Relaxed surfaces of KCo2Al9 (P6/mmm)

Miller indices refer to the conventional cell with roughly a = 7.9 Å, c = 4.0 Å. A slab's termination, or an adsorbate's site, needn't be the most stable one. Unless it was free, the lattice is the bulk crystal's, which may come from another functional.

A (10-10) slab (18 Al, 4 Co and 2 K atoms), relaxed in r2SCAN with the first 10 atoms held:
24
Lattice="3.8507 0 0 0 7.9381 0 0 0 27.8259" pbc="T T F"
Al 1.925 2.569 11.688
Al 1.925 5.369 11.688
K 0 0 13.171
Al 0 3.969 13.171
Al 1.925 2.569 14.655
Al 1.925 5.369 14.655
Co 0 3.969 15.463
Al 1.925 0 16.138
Al 0 1.985 16.609
Al 0 5.954 16.609
Al 1.925 1.328 7.939
Al 1.925 6.61 7.939
Co 0 0 8.596
Al 1.925 3.969 9.225
Al 0 1.995 9.733
Al 0 5.943 9.733
Al 1.925 0 10.327
Co 0 3.969 10.893
Al 1.925 3.969 17.106
Co 0 0 17.754
Al 1.925 1.375 18.518
Al 1.925 6.563 18.518
Al 0 0 20.098
K 0 3.969 20.213

A (10-10) slab (36 Al, 8 Co and 4 K atoms), relaxed in r2SCAN:
48
Lattice="3.8507 0 0 0 15.8761 0 0 0 29.3091" pbc="T T F"
Al 0 3.521 7.755
K 0 15.858 7.775
Al 1.925 2.575 9.401
Al 1.925 5.349 9.442
Al 1.925 10.572 9.415
Al 1.925 13.228 9.412
Co 0 4.009 10.035
Co 0 11.929 10.047
Al 1.925 7.951 10.677
Al 1.925 0.036 10.752
Al 0 9.926 11.184
Al 0 13.902 11.226
Al 0 2.059 11.299
Al 0 5.984 11.25
Al 1.925 4.007 11.78
Al 1.925 11.924 11.78
Co 0 0.025 12.357
Co 0 7.97 12.364
Al 1.925 9.365 13.137
Al 1.925 1.411 13.178
Al 1.925 6.588 13.159
Al 1.925 14.493 13.154
K 0 4.019 14.655
Al 0 8.005 14.655
K 0 11.91 14.655
Al 0 15.864 14.655
Al 1.925 1.411 16.131
Al 1.925 6.588 16.15
Al 1.925 9.365 16.172
Al 1.925 14.493 16.155
Co 0 7.97 16.945
Co 0 0.025 16.953
Al 1.925 4.007 17.529
Al 1.925 11.924 17.529
Al 0 2.059 18.01
Al 0 5.984 18.059
Al 0 9.926 18.125
Al 0 13.902 18.083
Al 1.925 0.036 18.557
Al 1.925 7.951 18.632
Co 0 4.009 19.274
Co 0 11.929 19.262
Al 1.925 2.575 19.908
Al 1.925 5.349 19.867
Al 1.925 10.572 19.894
Al 1.925 13.228 19.897
K 0 15.858 21.534
Al 0 3.521 21.554

A (11-20) slab (27 Al, 6 Co and 3 K atoms), relaxed in r2SCAN:
36
Lattice="3.8507 0 0 0 13.7491 0 0 0 27.4671" pbc="T T F"
Al 0 3.145 7.949
Al 1.925 5.456 8.543
Al 1.925 8.327 8.55
K 0 13.693 9.524
Co 0 4.618 9.756
Al 0 6.916 9.817
Co 0 9.201 9.771
Al 1.925 3.025 9.867
Al 1.925 10.633 9.868
Al 1.925 5.45 11.236
Al 1.925 8.341 11.277
Al 0 3.496 11.775
Al 0 10.347 11.762
Al 1.925 1.501 12.32
Al 1.925 12.321 12.326
Al 0 0.038 13.734
Co 0 2.322 13.734
Al 1.925 3.908 13.734
K 0 6.887 13.734
Al 1.925 9.886 13.734
Co 0 11.503 13.734
Al 1.925 1.501 15.147
Al 1.925 12.321 15.141
Al 0 3.496 15.692
Al 0 10.347 15.705
Al 1.925 5.45 16.231
Al 1.925 8.341 16.19
Al 1.925 3.025 17.6
Al 1.925 10.633 17.599
Co 0 4.618 17.711
Al 0 6.916 17.65
Co 0 9.201 17.697
K 0 13.693 17.943
Al 1.925 5.456 18.924
Al 1.925 8.327 18.917
Al 0 3.145 19.518

A (20-21) slab (45 Al, 10 Co and 5 K atoms), relaxed in r2SCAN:
60
Lattice="7.9381 0 0 3.969 10.3234 0 0 0 27.6788" pbc="T T F"
Al 7.938 0.673 8.049
Co 7.938 3.004 8.013
K 3.969 7.389 8.368
Al 2.118 2.282 8.484
Al 5.82 2.282 8.484
Al 6.593 4.866 8.601
Al 9.283 4.866 8.601
Al 7.938 7.631 8.739
Al 6.545 9.95 8.913
Al 9.332 9.95 8.913
Co 3.969 1.502 9.596
Al 3.969 4.028 9.607
Al 7.938 3.274 10.382
Co 7.938 5.946 10.354
Al 6.542 7.868 11.105
Al 9.334 7.868 11.105
Al 5.965 5.14 11.255
Al 9.912 5.14 11.255
Al 7.938 10.314 11.309
Al 2.561 2.422 11.42
Al 5.377 2.422 11.42
K 3.969 10.254 11.387
Co 3.969 4.384 12.111
Al 3.969 6.896 12.148
Al 7.938 6.274 12.873
Co 7.938 8.793 13.015
Al 2.581 0.442 13.711
Al 5.357 0.442 13.711
Al 3.969 2.873 13.839
K 7.938 2.873 13.839
Al 5.954 8.034 13.839
Al 9.923 8.034 13.839
Al 2.581 5.303 13.967
Al 5.357 5.303 13.967
Co 3.969 7.275 14.664
Al 3.969 9.795 14.806
Al 7.938 9.173 15.531
Co 3.969 1.361 15.567
Al 2.561 3.324 16.258
Al 5.377 3.324 16.258
K 7.938 5.815 16.292
Al 1.974 0.606 16.423
Al 5.965 0.606 16.423
Al 3.969 5.755 16.37
Al 5.365 8.201 16.573
Al 10.511 8.201 16.573
Al 7.938 2.472 17.297
Co 3.969 10.123 17.325
Al 3.969 1.717 18.071
Co 3.969 4.243 18.083
Al 2.575 6.118 18.766
Al 5.363 6.118 18.766
Al 3.969 8.438 18.94
Al 1.345 0.88 19.078
Al 6.593 0.88 19.078
Al 2.118 3.463 19.195
Al 5.82 3.463 19.195
K 7.938 8.68 19.311
Al 7.938 5.073 19.629
Co 7.938 2.742 19.666

A (21-30) slab (36 Al, 8 Co and 4 K atoms), relaxed in r2SCAN with the first 18 atoms held:
48
Lattice="3.8507 0 0 0 21.0021 0 0 0 26.6653" pbc="T T F"
Al 1.925 10.588 11.295
Co 0 9.001 11.6
Al 0 6.751 12.033
Al 0 17.252 12.033
Co 0 4.5 12.467
Al 1.925 2.913 12.772
Al 1.925 15.443 12.977
Al 1.925 8.472 13.128
K 0 0 13.333
Al 0 10.501 13.333
Al 1.925 12.53 13.537
Al 1.925 5.559 13.689
Al 1.925 18.089 13.893
Co 0 16.502 14.199
Al 0 3.75 14.632
Al 0 14.251 14.632
Co 0 12.001 15.065
Al 1.925 10.414 15.37
Al 1.925 0.456 7.954
K 0 6.101 8.168
Al 1.925 18.595 8.494
Al 1.925 2.968 8.822
Co 0 1.51 8.997
Al 0 9.8 9.398
Al 0 20.252 9.417
Co 0 17.995 9.851
Al 1.925 16.604 10.229
Al 1.925 7.976 10.445
K 0 13.477 10.47
Al 1.925 0.939 10.623
Al 0 2.989 10.753
Al 1.925 5.04 10.94
Al 1.925 19.132 11.169
Al 1.925 1.884 15.5
Al 1.925 15.929 15.769
Al 0 17.938 15.96
Al 1.925 20.021 16.018
Al 1.925 13.071 16.164
K 0 7.576 16.276
Al 1.925 4.501 16.426
Co 0 2.975 16.819
Al 0 0.694 17.154
Al 0 11.059 17.187
Co 0 19.471 17.659
Al 1.925 18.016 17.855
Al 1.925 2.348 18.156
Al 0 4.726 18.337
Al 1.925 20.54 18.693
